Relaxed structures from a DFT study of a Si vacancy near the interface of SiO2 on Si(110)

They can include metastable forms and reference structures, such as a clean host or a free molecule. Learned potentials proposed many of the starting structures, and made any amorphous part.

A periodic cell (H6O73Si151), relaxed in r2SCAN:
230
Lattice="10.8886 0 0 0 11.5491 0 -0.1241 0.8352 31.0585" pbc="T T T"
Si 1.522 4.143 0.539
Si 1.503 0.374 0.629
Si 7.925 2.22 0.646
Si 7.96 6.145 0.644
Si 2.871 6.097 0.672
Si 1.444 7.952 0.673
Si 2.727 9.928 0.718
Si 2.911 2.255 0.793
Si 8.063 9.989 0.812
Si 6.627 0.272 0.856
Si 6.673 4.196 0.864
Si 6.679 8.098 0.863
Si 0.029 4.178 2.441
Si 9.526 6.11 2.448
Si 0.016 0.376 2.515
Si 9.498 2.27 2.459
Si -0.007 8.034 2.545
Si 9.545 9.985 2.621
Si 4.074 6.109 2.688
Si 3.984 9.962 2.716
Si 5.353 0.318 2.792
Si 4.056 2.275 2.823
Si 5.405 4.189 2.806
Si 5.382 8.07 2.787
Si 1.274 0.389 4.55
Si 8.187 2.274 4.489
Si 1.281 4.194 4.485
Si 2.632 6.124 4.521
Si 8.204 6.115 4.457
Si 1.289 8.047 4.524
Si 6.826 0.344 4.606
Si 6.845 4.204 4.622
Si 6.85 8.054 4.602
Si 2.617 9.989 4.603
Si 8.213 9.986 4.576
Si 2.647 2.288 4.664
Si 4.041 6.129 6.396
Si 9.507 6.116 6.428
Si -0.02 0.423 6.541
Si 5.429 0.352 6.506
Si 4.082 2.295 6.545
Si 9.422 2.325 6.513
Si -0.026 4.187 6.457
Si 5.426 4.232 6.508
Si -0.022 8.035 6.477
Si 5.429 8.047 6.479
Si 4.056 9.974 6.476
Si 9.56 10.004 6.514
Si 2.747 6.092 8.349
Si 8.105 6.134 8.334
Si 1.438 0.402 8.448
Si 6.77 0.37 8.437
Si 1.386 4.165 8.377
Si 1.359 8.012 8.39
Si 6.805 8.093 8.389
Si 2.704 9.953 8.409
Si 8.161 10.004 8.395
Si 7.971 2.401 8.462
Si 2.89 2.343 8.572
Si 6.513 4.42 8.583
Si 4.338 5.918 10.069
Si -0.021 0.291 10.298
Si 9.471 2.213 10.275
Si -0.027 4.126 10.269
Si 9.461 6.03 10.254
Si -0.022 7.939 10.3
Si 5.437 7.985 10.293
Si 4.048 9.899 10.333
Si 9.535 9.895 10.301
Si 5.438 11.809 10.368
Si 4.353 2.348 10.59
Si 6.476 3.812 12.03
Si 2.872 5.916 12.049
Si 7.951 5.833 12.071
Si 8.099 2.098 12.185
Si 1.373 4.084 12.168
Si 1.414 7.855 12.168
Si 6.773 7.882 12.23
Si 8.181 9.775 12.223
Si 1.335 11.772 12.224
Si 2.709 2.142 12.265
Si 2.689 9.835 12.251
Si 6.814 11.679 12.251
Si 9.403 5.921 14.006
Si 9.505 2.131 14.075
Si 5.379 3.996 14.116
Si -0.025 4.057 14.077
Si 4.091 5.975 14.067
Si -0.023 7.816 14.086
Si 9.535 9.781 14.134
Si -0.037 11.743 14.138
Si 5.41 11.735 14.147
Si 4.033 2.086 14.188
Si 5.412 7.911 14.174
Si 4.026 9.82 14.206
Si 1.438 4.033 15.934
Si 8.064 5.971 15.937
Si 8.204 2.124 16.014
Si 6.779 4.013 16.014
Si 2.716 5.979 15.968
Si 8.094 9.811 16.019
Si 6.793 11.763 16.039
Si 2.727 2.075 16.105
Si 1.268 7.854 16.093
Si 2.632 9.802 16.142
Si 1.289 11.76 16.093
Si 6.698 7.908 16.161
Si 0.156 4.129 17.836
Si 9.487 5.875 17.768
Si 9.617 2.266 17.918
Si 4.022 5.91 17.92
Si 9.404 9.888 17.942
Si 4.11 2.101 18.018
Si 5.441 4.033 17.976
Si 10.675 7.89 17.97
Si 5.449 11.713 17.975
Si 10.814 11.753 18.03
Si 5.272 7.866 18.135
Si 3.96 9.897 18.135
O 8.585 2.708 19.133
O 8.556 5.464 19.075
H 3.259 2.105 19.245
O 0.974 4.272 19.279
O 3.064 5.877 19.259
O 8.514 10.016 19.333
O 6.407 11.632 19.314
O 6.354 4.066 19.36
O 0.844 11.559 19.385
O 3.111 10.23 19.526
O 6.064 7.608 19.579
Si 7.938 4.093 19.684
Si 1.887 5.274 20.177
Si 7.42 10.784 20.24
Si 0.272 7.867 20.258
Si 1.75 10.612 20.341
O 1.036 9.218 20.736
O 1.027 6.512 20.76
H 9.827 7.883 20.888
Si 6.087 8.129 21.105
O 6.65 9.646 21.093
O 8.277 4.115 21.24
O 8.08 11.837 21.276
O 2.495 4.472 21.427
O 1.937 11.423 21.719
O 4.605 8.178 21.773
O 6.957 7.154 22.085
O 3.083 2.068 22.348
O 4.945 3.949 22.333
Si 3.35 3.655 22.5
Si 8.723 4.579 22.702
Si 7.696 0.802 22.764
O 6.611 1.992 22.755
O 9.182 6.139 22.787
Si 2.068 0.948 22.922
O 9.96 3.693 23.215
Si 8.088 7.242 23.263
O 0.698 1.664 23.414
Si 6.081 3.39 23.359
Si 4.429 8.313 23.379
O 8.399 8.839 23.414
O 9.026 1.247 23.542
O 7.001 11.142 23.547
O 7.365 4.355 23.578
O 3.185 9.255 23.744
Si 10.199 2.269 23.953
O 2.933 4.03 24.031
O 4.107 6.844 24
O 5.804 8.903 24.016
Si 7.216 9.688 24.172
O 2.675 11.753 24.229
H 0.348 9.193 24.618
O 0.771 10.054 24.605
Si 2.371 10.244 24.738
O 5.34 3.252 24.805
O 7.825 6.835 24.832
Si 3.894 3.784 25.323
Si 3.606 6.688 25.537
O 10.1 2.529 25.56
O 2.005 6.96 25.646
O 7.599 9.904 25.729
O 10.29 7.183 25.904
O 9.089 4.896 26.127
O 3.996 5.216 26.084
Si 8.815 6.489 26.071
H 6.711 0.707 26.233
O 3.263 2.673 26.296
O 2.859 10.009 26.269
O 4.373 7.835 26.37
Si 9.466 3.445 26.739
Si 0.802 7.057 26.72
Si 6.784 10.889 26.747
O 5.312 10.287 26.921
Si 4.078 9.28 27.043
O 8.128 2.828 27.425
O 8.143 7.063 27.423
O 1.375 1.329 27.591
Si 2.654 2.3 27.732
O 0.853 5.784 27.686
O 1.012 8.33 27.68
O 10.492 3.585 27.99
O 7.483 10.882 28.205
O 9.864 12.056 28.357
O 2.188 3.662 28.486
O 9.689 9.452 28.508
O 3.743 1.519 28.644
Si 0.796 4.477 28.608
O 3.864 8.934 28.613
O 7.386 4.993 28.724
Si 7.454 3.394 28.788
Si 7.421 6.592 28.784
Si 0.54 12.152 28.765
O 5.929 2.886 28.874
O 5.912 7.183 28.859
Si 0.365 9.208 28.855
O 1.115 10.644 28.93
Si 8.927 10.833 28.881
Si 4.76 8.035 29.624
Si 4.803 2.102 29.714
O 8.305 2.959 30.113
O 8.29 7.04 30.091
O 0.67 1.368 30.191
O 0.56 4.877 30.16
O 0.487 8.537 30.318
O 3.755 7.038 30.415
O 8.828 10.926 30.487
O 5.524 0.94 30.574
O 5.508 9.039 30.645
H 3.549 10.771 30.638
O 4.006 3.084 30.726
H 5.582 5.091 30.798

A periodic cell (H6O73Si151, charge +1, net moment 1 μB), relaxed in r2SCAN:
230
Lattice="10.8886 0 0 0 11.5491 0 -0.1241 0.8352 31.0585" pbc="T T T"
Si 1.523 4.094 0.531
Si 1.502 0.322 0.623
Si 7.92 2.161 0.644
Si 2.87 6.041 0.686
Si 7.951 6.085 0.658
Si 1.438 7.892 0.682
Si 2.717 9.868 0.715
Si 6.625 0.207 0.84
Si 2.915 2.202 0.776
Si 8.069 9.926 0.812
Si 6.676 4.135 0.924
Si 6.679 8.041 0.868
Si 0.032 4.115 2.437
Si 0.014 0.306 2.507
Si 9.498 2.206 2.451
Si 9.516 6.035 2.467
Si -0.005 7.952 2.564
Si 9.55 9.909 2.624
Si 4.075 6.034 2.71
Si 3.985 9.887 2.704
Si 5.347 0.247 2.775
Si 4.06 2.211 2.805
Si 5.375 7.994 2.787
Si 5.41 4.12 2.881
Si 1.291 0.297 4.523
Si 8.18 2.203 4.475
Si 1.289 4.126 4.477
Si 8.186 6.034 4.483
Si 1.301 7.956 4.543
Si 6.826 0.271 4.582
Si 2.649 2.215 4.635
Si 2.663 6.035 4.568
Si 6.832 7.969 4.601
Si 2.626 9.901 4.594
Si 8.188 9.894 4.555
Si 6.834 4.122 4.735
Si 9.475 2.216 6.448
Si 10.849 4.124 6.428
Si 5.436 0.279 6.479
Si 10.838 0.281 6.466
Si 4.077 2.21 6.514
Si 4.081 6.038 6.467
Si 9.486 6.037 6.451
Si 5.436 7.97 6.492
Si 10.857 7.951 6.483
Si 4.072 9.901 6.46
Si 9.513 9.895 6.491
Si 5.452 4.123 6.706
Si 1.337 4.114 8.349
Si 1.346 0.263 8.364
Si 6.783 0.281 8.4
Si 2.701 2.193 8.395
Si 8.119 2.218 8.41
Si 2.72 6.02 8.367
Si 8.133 6.044 8.408
Si 1.366 7.987 8.39
Si 6.787 7.981 8.411
Si 2.729 9.896 8.387
Si 8.144 9.902 8.395
Si 6.759 4.153 8.773
Si 4.007 2.129 10.32
Si 9.546 2.175 10.265
Si -0.021 4.129 10.265
Si 9.551 6.086 10.268
Si 4.009 6.162 10.301
Si 0.017 7.99 10.304
Si 5.456 7.978 10.344
Si 4.044 9.902 10.333
Si 9.516 9.899 10.3
Si 0.006 11.795 10.289
Si 5.435 11.816 10.315
Si 6.76 4.152 11.82
Si 8.126 2.211 12.124
Si 8.142 6.047 12.137
Si 2.671 2.186 12.223
Si 1.329 4.122 12.186
Si 2.707 6.031 12.218
Si 1.349 7.994 12.235
Si 8.172 9.9 12.223
Si 1.326 11.801 12.227
Si 6.799 11.817 12.215
Si 6.804 7.992 12.271
Si 2.718 9.896 12.274
Si 5.429 4.114 13.884
Si 4.089 2.19 14.074
Si 9.491 2.212 14.061
Si -0.031 4.122 14.102
Si 9.481 6.045 14.088
Si 4.106 6.066 14.093
Si -0.042 11.82 14.137
Si 5.43 11.823 14.126
Si -0.024 7.959 14.159
Si 5.43 7.995 14.195
Si 4.054 9.906 14.217
Si 9.501 9.889 14.156
Si 1.466 4.103 15.921
Si 6.773 4.096 15.873
Si 2.787 2.17 16.02
Si 8.2 2.208 16.001
Si 8.065 6.046 15.954
Si 2.725 6.057 15.986
Si 8.081 9.9 16.041
Si 6.788 11.854 16.035
Si 1.304 7.959 16.121
Si 1.327 11.859 16.066
Si 6.706 7.985 16.184
Si 2.666 9.899 16.152
Si 0.183 4.19 17.822
Si 9.511 5.934 17.77
Si 9.639 2.335 17.905
Si 5.455 4.105 17.871
Si 4.03 5.972 17.925
Si 9.427 9.963 17.94
Si 4.13 2.178 17.962
Si 10.686 7.956 17.969
Si -0.04 11.827 18.011
Si 5.463 11.787 17.981
Si 5.274 7.928 18.151
Si 3.982 9.972 18.151
O 8.64 5.522 19.114
H 3.23 2.228 19.153
O 8.65 2.769 19.152
O 6.418 4.132 19.212
O 0.993 4.33 19.263
O 3.114 5.889 19.284
O 8.55 10.091 19.334
O 6.443 11.701 19.299
O 0.869 11.624 19.368
O 3.126 10.293 19.533
O 6.065 7.642 19.584
Si 7.967 4.151 19.669
Si 1.909 5.31 20.185
Si 7.436 10.838 20.24
Si 0.28 7.909 20.262
Si 1.755 10.667 20.339
O 1.057 6.563 20.745
O 1.037 9.27 20.709
H 9.84 7.911 20.9
Si 6.094 8.171 21.112
O 6.654 9.688 21.064
O 8.176 4.168 21.244
O 8.083 11.877 21.291
O 2.486 4.492 21.436
O 1.93 11.455 21.724
O 4.613 8.219 21.78
O 6.966 7.195 22.084
O 4.939 3.966 22.342
O 3.083 2.086 22.356
Si 3.344 3.674 22.51
Si 8.687 4.594 22.702
Si 7.69 0.817 22.786
O 6.609 2.009 22.773
O 9.169 6.148 22.791
Si 2.065 0.971 22.935
O 9.922 3.683 23.173
Si 8.088 7.263 23.274
O 0.692 1.688 23.407
Si 6.068 3.403 23.375
Si 4.431 8.331 23.39
O 8.403 8.859 23.429
O 6.987 11.149 23.549
O 9.02 1.24 23.573
O 7.348 4.372 23.606
O 3.189 9.274 23.759
Si 10.189 2.28 23.945
O 2.918 4.043 24.038
O 4.106 6.856 23.997
O 5.809 8.909 24.032
Si 7.215 9.703 24.188
O 2.664 11.768 24.241
O 0.769 10.064 24.615
H 0.345 9.204 24.661
O 5.32 3.252 24.814
O 7.825 6.851 24.842
Si 2.367 10.257 24.753
Si 3.876 3.786 25.332
O 10.112 2.553 25.55
Si 3.598 6.689 25.531
O 1.995 6.957 25.632
O 7.595 9.921 25.744
O 10.284 7.173 25.929
O 9.072 4.893 26.134
O 3.985 5.219 26.088
Si 8.806 6.486 26.083
H 6.69 0.707 26.287
O 3.239 2.671 26.297
O 2.853 10.014 26.286
O 4.359 7.832 26.374
Si 9.463 3.443 26.736
Si 0.806 7.033 26.721
Si 6.772 10.881 26.776
O 5.305 10.269 26.953
Si 4.065 9.27 27.059
O 8.132 2.806 27.42
O 8.13 7.039 27.442
O 1.367 1.291 27.591
Si 2.644 2.266 27.73
O 0.881 5.749 27.674
O 1.027 8.295 27.696
O 10.483 3.572 27.993
O 7.478 10.846 28.233
O 9.86 12.014 28.365
O 2.18 3.614 28.509
O 9.692 9.407 28.514
O 3.74 1.472 28.626
Si 0.799 4.451 28.605
O 3.853 8.904 28.628
O 7.356 4.954 28.737
Si 7.45 3.356 28.783
Si 7.407 6.552 28.794
Si 0.536 12.112 28.765
O 5.933 2.826 28.869
O 5.902 7.147 28.877
Si 0.366 9.167 28.866
Si 8.929 10.787 28.888
O 1.112 10.605 28.952
Si 4.75 8.001 29.633
Si 4.803 2.042 29.698
O 8.299 2.926 30.114
O 8.28 6.978 30.111
O 0.668 1.33 30.193
O 0.56 4.856 30.157
O 0.483 8.488 30.33
O 3.755 7 30.436
O 8.844 10.87 30.499
O 5.52 0.877 30.563
H 3.54 10.705 30.636
O 4.009 3.022 30.716
O 5.501 8.998 30.662
H 5.534 5.034 30.902

A periodic cell (H6O73Si151, charge +2), relaxed in r2SCAN:
230
Lattice="10.8886 0 0 0 11.5491 0 -0.1241 0.8352 31.0585" pbc="T T T"
Si 1.523 4.095 0.513
Si 1.501 0.319 0.592
Si 7.918 2.156 0.614
Si 7.952 6.083 0.632
Si 2.868 6.044 0.662
Si 1.437 7.896 0.654
Si 2.72 9.868 0.686
Si 6.626 0.204 0.819
Si 2.911 2.2 0.75
Si 6.68 8.038 0.847
Si 8.069 9.923 0.787
Si 6.671 4.133 0.86
Si 9.5 2.202 2.422
Si 0.028 4.113 2.417
Si 9.519 6.039 2.44
Si 0.011 0.298 2.477
Si -0.006 7.955 2.537
Si 9.546 9.907 2.602
Si 4.073 6.04 2.685
Si 3.984 9.885 2.68
Si 5.348 0.243 2.755
Si 4.056 2.203 2.779
Si 5.399 4.117 2.803
Si 5.38 7.996 2.769
Si 8.185 2.19 4.445
Si 1.286 0.288 4.49
Si 1.285 4.126 4.454
Si 2.652 6.04 4.536
Si 8.191 6.041 4.453
Si 1.294 7.958 4.515
Si 8.198 9.895 4.542
Si 6.826 0.263 4.563
Si 2.633 2.205 4.599
Si 6.848 4.12 4.624
Si 6.834 7.973 4.586
Si 2.627 9.896 4.57
Si 9.491 2.209 6.415
Si 10.852 4.124 6.412
Si 9.496 6.04 6.421
Si 4.06 6.052 6.433
Si 4.059 9.895 6.445
Si 5.431 0.265 6.457
Si 10.858 0.281 6.45
Si 4.066 2.19 6.463
Si 5.41 4.12 6.529
Si -0.02 7.952 6.468
Si 5.433 7.97 6.474
Si 9.525 9.895 6.485
Si 1.328 4.129 8.345
Si 1.359 0.27 8.374
Si 6.782 0.258 8.374
Si 2.716 2.228 8.368
Si 8.131 2.181 8.378
Si 6.796 4.12 8.427
Si 2.731 6.019 8.365
Si 8.128 6.053 8.379
Si 1.361 7.975 8.393
Si 6.774 7.98 8.4
Si 2.725 9.893 8.384
Si 8.154 9.888 8.389
Si 3.983 2.064 10.322
Si 9.524 2.186 10.268
Si -0.027 4.126 10.268
Si 4.025 6.119 10.308
Si 9.516 6.06 10.272
Si -0.002 7.971 10.308
Si 5.455 7.967 10.345
Si 4.034 9.889 10.335
Si 9.52 9.897 10.303
Si 0 11.812 10.293
Si 5.468 11.801 10.316
Si 8.124 2.183 12.153
Si 1.319 4.137 12.196
Si 6.776 4.12 12.151
Si 2.715 6.031 12.231
Si 8.123 6.047 12.165
Si 1.342 7.983 12.241
Si 8.178 9.888 12.232
Si 1.34 11.812 12.225
Si 6.795 11.795 12.245
Si 2.687 2.223 12.258
Si 6.789 7.991 12.284
Si 2.712 9.895 12.28
Si 4.077 2.174 14.137
Si 9.498 2.208 14.086
Si -0.032 4.122 14.121
Si 5.393 4.112 14.072
Si 9.482 6.046 14.115
Si 4.083 6.075 14.136
Si -0.02 7.958 14.179
Si 5.422 7.995 14.214
Si 4.037 9.899 14.235
Si 9.51 9.89 14.165
Si -0.027 11.825 14.154
Si 5.42 11.81 14.152
Si 8.2 2.198 16.023
Si 1.454 4.104 15.952
Si 6.783 4.096 16.003
Si 2.709 6.062 16.026
Si 8.064 6.053 15.979
Si 2.765 2.164 16.071
Si 8.086 9.902 16.052
Si 6.785 11.849 16.057
Si 1.313 11.853 16.102
Si 1.288 7.958 16.156
Si 6.705 7.99 16.197
Si 2.655 9.895 16.175
Si 9.5 5.939 17.804
Si 9.628 2.331 17.932
Si 0.17 4.191 17.856
Si 4.117 2.173 18.011
Si 5.44 4.107 17.978
Si 4.02 5.982 17.965
Si 10.677 7.957 18.008
Si 9.417 9.957 17.965
Si -0.056 11.82 18.047
Si 5.456 11.787 18.004
Si 5.278 7.934 18.168
Si 3.98 9.97 18.168
O 8.59 2.767 19.133
O 8.59 5.52 19.115
H 3.209 2.193 19.195
O 6.375 4.138 19.335
O 0.996 4.333 19.283
O 3.079 5.94 19.305
O 8.527 10.08 19.345
O 6.438 11.705 19.315
O 0.865 11.612 19.389
O 3.122 10.287 19.543
O 6.079 7.657 19.589
Si 7.95 4.148 19.709
Si 1.898 5.321 20.215
Si 0.271 7.915 20.306
Si 7.429 10.841 20.261
Si 1.76 10.664 20.364
O 1.046 9.267 20.741
O 1.024 6.555 20.784
H 9.825 7.937 20.928
Si 6.095 8.175 21.125
O 6.642 9.698 21.084
O 8.263 4.146 21.261
O 8.092 11.883 21.294
O 2.503 4.498 21.444
O 1.949 11.464 21.735
O 4.609 8.212 21.778
O 6.974 7.197 22.084
O 4.957 3.981 22.348
O 3.108 2.094 22.361
Si 3.365 3.682 22.52
Si 8.726 4.605 22.726
Si 7.707 0.832 22.791
O 6.623 2.021 22.772
O 9.186 6.165 22.794
Si 2.09 0.982 22.946
O 9.966 3.714 23.218
Si 8.095 7.271 23.276
O 0.719 1.7 23.415
Si 6.088 3.414 23.38
Si 4.43 8.334 23.39
O 8.405 8.867 23.434
O 9.044 1.266 23.556
O 7.37 4.38 23.603
O 7.012 11.166 23.562
O 3.184 9.272 23.757
Si 10.217 2.291 23.956
O 2.936 4.051 24.046
O 4.119 6.858 23.997
O 5.808 8.927 24.018
Si 7.218 9.713 24.19
O 2.687 11.772 24.247
O 0.768 10.087 24.604
H 0.333 9.233 24.65
O 5.341 3.264 24.82
O 7.825 6.851 24.838
Si 2.368 10.261 24.75
Si 3.896 3.795 25.338
Si 3.612 6.692 25.532
O 10.13 2.54 25.563
O 2.008 6.956 25.627
O 7.582 9.918 25.752
O 10.291 7.168 25.912
O 9.08 4.888 26.123
O 4.003 5.227 26.096
Si 8.814 6.482 26.07
H 6.691 0.714 26.285
O 3.256 2.678 26.299
O 2.843 10.011 26.285
O 4.371 7.842 26.368
Si 9.467 3.44 26.731
Si 0.812 7.028 26.707
Si 6.763 10.888 26.777
O 5.291 10.289 26.96
Si 4.061 9.276 27.054
O 8.128 2.805 27.4
O 8.14 7.036 27.43
O 1.367 1.292 27.571
Si 2.644 2.267 27.72
O 0.883 5.743 27.66
O 1.024 8.289 27.686
O 10.473 3.572 27.999
O 7.468 10.852 28.236
O 9.856 12.015 28.343
O 2.174 3.608 28.51
O 9.685 9.408 28.495
O 3.731 1.468 28.624
Si 0.796 4.45 28.594
O 3.846 8.9 28.622
O 7.363 4.952 28.732
Si 0.533 12.112 28.739
Si 7.45 3.354 28.762
Si 7.414 6.551 28.776
Si 0.36 9.168 28.844
O 5.932 2.825 28.855
O 5.908 7.148 28.866
O 1.107 10.605 28.935
Si 8.927 10.79 28.871
Si 4.75 7.996 29.615
Si 4.802 2.041 29.681
O 8.3 2.913 30.092
O 0.556 4.863 30.148
O 8.288 6.985 30.093
O 0.661 1.329 30.172
O 0.471 8.492 30.314
O 3.759 6.989 30.421
O 5.516 0.875 30.55
O 8.856 10.872 30.486
H 3.55 10.705 30.615
O 4.017 3.024 30.707
O 5.492 8.993 30.654
H 5.549 5.037 30.822

A periodic cell (H6O73Si151), relaxed in r2SCAN:
230
Lattice="10.8886 0 0 0 11.5491 0 -0.1241 0.8352 31.0585" pbc="T T T"
Si 1.52 4.097 0.541
Si 1.499 0.326 0.64
Si 7.921 2.167 0.658
Si 2.87 6.043 0.701
Si 7.95 6.089 0.67
Si 1.436 7.895 0.697
Si 2.716 9.872 0.73
Si 2.913 2.207 0.79
Si 8.069 9.931 0.826
Si 6.624 0.213 0.851
Si 6.678 8.045 0.878
Si 6.676 4.139 0.953
Si 0.032 4.119 2.446
Si 0.014 0.311 2.524
Si 9.496 2.211 2.466
Si 9.513 6.037 2.479
Si -0.006 7.953 2.577
Si 9.549 9.913 2.637
Si 4.073 6.034 2.726
Si 3.986 9.889 2.715
Si 5.343 0.254 2.783
Si 4.057 2.218 2.819
Si 5.373 7.995 2.795
Si 5.413 4.124 2.916
Si 1.297 0.299 4.54
Si 8.174 2.21 4.489
Si 1.291 4.129 4.486
Si 8.18 6.035 4.495
Si 6.819 0.278 4.591
Si 2.668 6.036 4.591
Si 1.303 7.959 4.557
Si 6.827 7.968 4.611
Si 2.631 9.903 4.605
Si 8.174 9.9 4.562
Si 2.655 2.222 4.657
Si 6.825 4.125 4.784
Si 10.842 4.128 6.427
Si 5.433 0.291 6.492
Si 10.834 0.278 6.474
Si 4.076 2.223 6.547
Si 9.482 2.212 6.45
Si 4.082 6.03 6.501
Si 9.489 6.045 6.455
Si 5.433 7.966 6.506
Si 10.845 7.969 6.489
Si 4.079 9.903 6.471
Si 9.492 9.9 6.498
Si 5.468 4.127 6.79
Si 1.331 4.115 8.339
Si 1.348 0.258 8.366
Si 6.776 0.296 8.417
Si 2.69 2.191 8.425
Si 8.139 2.218 8.411
Si 2.694 6.035 8.384
Si 8.15 6.042 8.411
Si 1.362 7.995 8.383
Si 6.779 7.962 8.43
Si 2.733 9.9 8.394
Si 8.117 9.901 8.406
Si 6.814 4.145 8.883
Si 5.4 0.352 10.314
Si 9.566 2.163 10.264
Si 4.034 2.314 10.32
Si -0.019 4.13 10.264
Si 4.009 6.009 10.303
Si 9.572 6.1 10.266
Si 5.416 7.914 10.342
Si 0.02 8.008 10.301
Si 4.066 9.909 10.331
Si 9.504 9.898 10.297
Si 0.007 11.783 10.287
Si 6.81 4.143 11.699
Si 8.145 2.21 12.12
Si 8.16 6.043 12.128
Si 2.658 2.183 12.189
Si 1.319 4.124 12.194
Si 2.677 6.047 12.201
Si 1.343 8.003 12.236
Si 6.796 7.972 12.248
Si 8.145 9.898 12.209
Si 1.326 11.795 12.222
Si 6.793 11.829 12.194
Si 2.722 9.901 12.263
Si 5.445 4.118 13.793
Si 4.088 2.201 14.034
Si 9.497 2.205 14.059
Si -0.041 4.124 14.103
Si 4.104 6.058 14.058
Si 9.484 6.052 14.082
Si -0.036 7.975 14.148
Si 9.479 9.892 14.147
Si -0.047 11.815 14.126
Si 5.427 11.834 14.108
Si 5.427 7.99 14.178
Si 4.062 9.908 14.201
Si 6.765 4.099 15.813
Si 1.469 4.105 15.91
Si 8.059 6.048 15.942
Si 2.795 2.176 15.99
Si 8.191 2.213 15.989
Si 2.729 6.058 15.961
Si 8.066 9.906 16.033
Si 1.333 11.86 16.047
Si 6.778 11.859 16.025
Si 1.308 7.964 16.099
Si 2.672 9.902 16.138
Si 6.697 7.985 16.173
Si 5.461 4.109 17.82
Si 0.184 4.193 17.804
Si 9.51 5.936 17.754
Si 4.13 2.188 17.937
Si 9.637 2.34 17.886
Si 4.031 5.97 17.901
Si 10.684 7.961 17.947
Si 9.424 9.97 17.923
Si -0.038 11.834 17.989
Si 5.455 11.792 17.971
Si 5.268 7.929 18.139
Si 3.979 9.975 18.141
H 3.232 2.257 19.129
O 8.659 5.526 19.116
O 8.669 2.771 19.156
O 6.432 4.136 19.16
O 0.98 4.333 19.258
O 3.128 5.861 19.272
O 8.555 10.102 19.328
O 6.434 11.704 19.296
O 0.861 11.635 19.359
O 3.118 10.296 19.526
Si 7.971 4.154 19.647
O 6.055 7.64 19.58
Si 1.908 5.31 20.167
Si 0.279 7.913 20.235
Si 7.433 10.84 20.227
Si 1.745 10.673 20.323
O 1.074 6.577 20.724
O 1.022 9.279 20.698
H 9.844 7.9 20.887
Si 6.088 8.174 21.103
O 6.658 9.687 21.058
O 8.143 4.173 21.231
O 8.074 11.877 21.289
O 2.469 4.496 21.434
O 1.917 11.455 21.717
O 4.609 8.229 21.78
O 6.953 7.197 22.086
O 4.923 3.965 22.336
O 3.068 2.087 22.356
Si 3.327 3.676 22.503
Si 8.666 4.593 22.685
Si 7.677 0.815 22.78
O 6.595 2.007 22.772
O 9.156 6.144 22.785
Si 2.049 0.97 22.927
O 9.9 3.679 23.158
Si 8.079 7.263 23.27
O 0.676 1.688 23.404
Si 6.054 3.403 23.368
Si 4.427 8.335 23.388
O 8.396 8.858 23.427
O 6.975 11.148 23.548
O 9.004 1.238 23.575
O 7.332 4.373 23.599
O 3.186 9.278 23.761
Si 10.172 2.282 23.939
O 2.906 4.046 24.034
O 4.097 6.86 23.995
O 5.803 8.909 24.038
Si 7.21 9.703 24.185
O 2.648 11.77 24.236
O 0.765 10.056 24.627
H 0.346 9.194 24.659
O 5.307 3.252 24.808
O 7.822 6.853 24.84
Si 2.363 10.259 24.755
Si 3.864 3.787 25.327
O 10.098 2.562 25.543
Si 3.59 6.692 25.529
O 1.987 6.961 25.632
O 7.596 9.922 25.74
O 10.277 7.177 25.933
O 9.064 4.897 26.138
O 3.975 5.221 26.082
Si 8.798 6.491 26.086
O 3.231 2.672 26.295
O 2.858 10.022 26.286
H 6.691 12.254 26.287
O 4.351 7.832 26.374
Si 9.457 3.448 26.739
Si 0.8 7.039 26.726
Si 6.776 10.879 26.777
O 5.309 10.265 26.952
Si 4.065 9.271 27.062
O 8.13 2.81 27.428
O 8.121 7.046 27.444
O 1.365 1.297 27.598
Si 2.643 2.27 27.733
O 0.876 5.756 27.677
O 1.025 8.302 27.696
O 10.486 3.577 27.989
O 7.484 10.846 28.231
O 9.861 12.017 28.373
O 2.181 3.623 28.505
O 9.695 9.41 28.521
O 3.743 1.479 28.625
Si 0.798 4.456 28.609
O 3.853 8.907 28.63
O 7.352 4.959 28.73
Si 7.447 3.362 28.793
Si 7.401 6.557 28.801
Si 0.538 12.117 28.776
O 5.929 2.834 28.873
O 5.894 7.15 28.877
Si 0.37 9.171 28.874
Si 8.931 10.79 28.898
O 1.115 10.609 28.951
Si 4.748 8.007 29.643
Si 4.801 2.048 29.706
O 8.295 2.938 30.122
O 8.274 6.978 30.116
O 0.671 1.333 30.201
O 0.559 4.858 30.16
O 0.49 8.49 30.333
O 3.751 7.009 30.444
O 8.838 10.873 30.504
O 5.524 0.883 30.565
H 3.53 10.709 30.643
O 4 3.023 30.718
O 5.508 9.004 30.661
H 5.531 5.035 30.931
